Relaxed crystal structures

Ga3AsSe2 (P3m1), relaxed in r2SCAN+rVV10:
{"group": "P3m1", "cell": {"a": 3.853, "c": 11.171}, "sites": [["Se", "1b", "1/3", "2/3", 0], ["Ga", "1a", 0, 0, 0.1009], ["Ga", "1a", 0, 0, 0.3192], ["As", "1b", "1/3", "2/3", 0.4021], ["Ga", "1b", "1/3", "2/3", 0.6154], ["Se", "1c", "2/3", "1/3", 0.7123]]}

Ga2PSe (P3m1), relaxed in r2SCAN+rVV10:
{"group": "P3m1", "cell": {"a": 3.811, "c": 14.158}, "sites": [["Se", "1b", "1/3", "2/3", 0], ["Ga", "1a", 0, 0, 0.0818], ["Ga", "1a", 0, 0, 0.2543], ["P", "1b", "1/3", "2/3", 0.3142], ["Ga", "1b", "1/3", "2/3", 0.4777], ["P", "1c", "2/3", "1/3", 0.5365], ["Ga", "1c", "2/3", "1/3", 0.6991], ["Se", "1a", 0, 0, 0.7763]]}

Ga2PSe (R3m), relaxed in r2SCAN+rVV10:
{"group": "R3m", "cell": {"a": 3.802, "c": 42.691}, "sites": [["Se", "3a", 0, 0, 0.3333], ["Ga", "3a", 0, 0, 0.0271], ["Ga", "3a", 0, 0, 0.0843], ["P", "3a", 0, 0, 0.4377], ["Ga", "3a", 0, 0, 0.4921], ["P", "3a", 0, 0, 0.1786], ["Ga", "3a", 0, 0, 0.2326], ["Se", "3a", 0, 0, 0.5918]]}

Ga2PSe (P63mc), relaxed in r2SCAN+rVV10:
{"group": "P6_3mc", "cell": {"a": 3.801, "c": 28.511}, "sites": [["Se", "2b", "1/3", "2/3", 0.5], ["Ga", "2b", "1/3", "2/3", 0.0407], ["Ga", "2b", "1/3", "2/3", 0.1263], ["P", "2b", "1/3", "2/3", 0.6564], ["Ga", "2b", "1/3", "2/3", 0.7378], ["P", "2b", "1/3", "2/3", 0.2675], ["Ga", "2b", "1/3", "2/3", 0.3484], ["Se", "2b", "1/3", "2/3", 0.8872]]}

Ga15P5Se11 (Cm), relaxed in r2SCAN+rVV10:
{"group": "Cm", "cell": {"a": 13.185, "b": 7.607, "c": 14.387, "beta": 98.85}, "sites": [["Se", "2a", 0.8334, 0, 0.0012], ["Se", "2a", 0.3333, 0, 0], ["Se", "4b", 0.0829, 0.2503, -0.0001], ["Ga", "2a", 0.0139, 0, 0.0815], ["Ga", "2a", 0.5135, 0, 0.0821], ["Ga", "4b", 0.2631, 0.2495, 0.0811], ["Ga", "2a", 0.0442, 0, 0.253], ["Ga", "2a", 0.5434, 0, 0.254], ["Ga", "4b", 0.2902, 0.2474, 0.2526], ["Se", "2a", 0.8877, 0, 0.3258], ["P", "2a", 0.3867, 0, 0.3146], ["P", "4b", 0.1353, 0.2505, 0.3162], ["Ga", "2a", 0.4103, 0, 0.4775], ["Ga", "4b", 0.1709, 0.2648, 0.48], ["P", "2a", 0.7743, 0, 0.5319], ["P", "2a", 0.2537, 0, 0.5358], ["Se", "4b", 1.0015, 0.2319, 0.5341], ["Ga", "2a", 0.7794, 0, 0.6899], ["Ga", "2a", 0.2844, 0, 0.6976], ["Ga", "4b", 0.0326, 0.2536, 0.701], ["Se", "2a", 0.1291, 0, 0.7734], ["Se", "2a", 0.6303, 0, 0.7769], ["Se", "4b", 0.3774, 0.2521, 0.774]]}

Ga19P7Se13 (Cm), relaxed in r2SCAN+rVV10:
{"group": "Cm", "cell": {"a": 6.588, "b": 19.002, "c": 14.43, "beta": 98.76}, "sites": [["Se", "2a", 0.6667, 0, 0.001], ["Se", "4b", 0.6686, 0.2002, 0.002], ["Se", "4b", 0.6669, 0.3996, 0.0006], ["Ga", "2a", 0.0275, 0, 0.0809], ["Ga", "4b", 0.0289, 0.1999, 0.0838], ["Ga", "4b", 0.0271, 0.4, 0.0818], ["Ga", "2a", 0.0871, 0, 0.2515], ["Ga", "4b", 0.0869, 0.1999, 0.2553], ["Ga", "4b", 0.0808, 0.3996, 0.2526], ["Se", "2a", 0.7764, 0, 0.3263], ["P", "4b", 0.7726, 0.1992, 0.3147], ["P", "4b", 0.7706, 0.4004, 0.3159], ["Ga", "4b", 0.8244, 0.2021, 0.4769], ["Ga", "4b", 0.8394, 0.4052, 0.479], ["P", "2a", 0.5425, 0, 0.5316], ["P", "4b", 0.5116, 0.1989, 0.5357], ["Se", "4b", 0.5012, 0.4065, 0.5342], ["Ga", "2a", 0.5578, 0, 0.6897], ["Ga", "4b", 0.565, 0.1996, 0.6975], ["Ga", "4b", 0.5689, 0.3997, 0.701], ["Se", "2a", 0.9211, 0, 0.7741], ["Se", "4b", 0.9241, 0.2005, 0.7749], ["Se", "4b", 0.9272, 0.4004, 0.7751]]}

Ga19P7Se13 (Cm), relaxed in r2SCAN+rVV10:
{"group": "Cm", "cell": {"a": 32.962, "b": 3.806, "c": 14.387, "beta": 98.63}, "sites": [["Se", "2a", 0.9333, 0, 0], ["Se", "2a", 0.133, 0, 0.0045], ["Se", "2a", 0.3325, 0, 0.0015], ["Se", "2a", 0.5332, 0, 0.0023], ["Se", "2a", 0.7328, 0, 0.0036], ["Ga", "2a", 0.0053, 0, 0.0833], ["Ga", "2a", 0.2048, 0, 0.0854], ["Ga", "2a", 0.4048, 0, 0.079], ["Ga", "2a", 0.605, 0, 0.0862], ["Ga", "2a", 0.8047, 0, 0.0838], ["Ga", "2a", 0.0171, 0, 0.2547], ["Ga", "2a", 0.2159, 0, 0.257], ["Ga", "2a", 0.416, 0, 0.2496], ["Ga", "2a", 0.6156, 0, 0.2583], ["Ga", "2a", 0.8161, 0, 0.2557], ["Se", "2a", 0.9541, 0, 0.3273], ["P", "2a", 0.1533, 0, 0.3174], ["P", "2a", 0.3541, 0, 0.3148], ["P", "2a", 0.5529, 0, 0.3193], ["P", "2a", 0.7536, 0, 0.3164], ["Ga", "2a", 0.1637, 0, 0.4803], ["Ga", "2a", 0.3634, 0, 0.4773], ["Ga", "2a", 0.5624, 0, 0.4837], ["Ga", "2a", 0.7641, 0, 0.4789], ["Se", "2a", 0.9074, 0, 0.534], ["P", "2a", 0.1012, 0, 0.5387], ["P", "2a", 0.3016, 0, 0.5381], ["Se", "2a", 0.4977, 0, 0.5362], ["P", "2a", 0.7016, 0, 0.5379], ["Ga", "2a", 0.9131, 0, 0.7016], ["Ga", "2a", 0.1124, 0, 0.7004], ["Ga", "2a", 0.3125, 0, 0.7001], ["Ga", "2a", 0.5151, 0, 0.6967], ["Ga", "2a", 0.7123, 0, 0.6997], ["Se", "2a", 0.052, 0, 0.78], ["Se", "2a", 0.2511, 0, 0.7764], ["Se", "2a", 0.4517, 0, 0.7741], ["Se", "2a", 0.6514, 0, 0.7773], ["Se", "2a", 0.8511, 0, 0.7763]]}
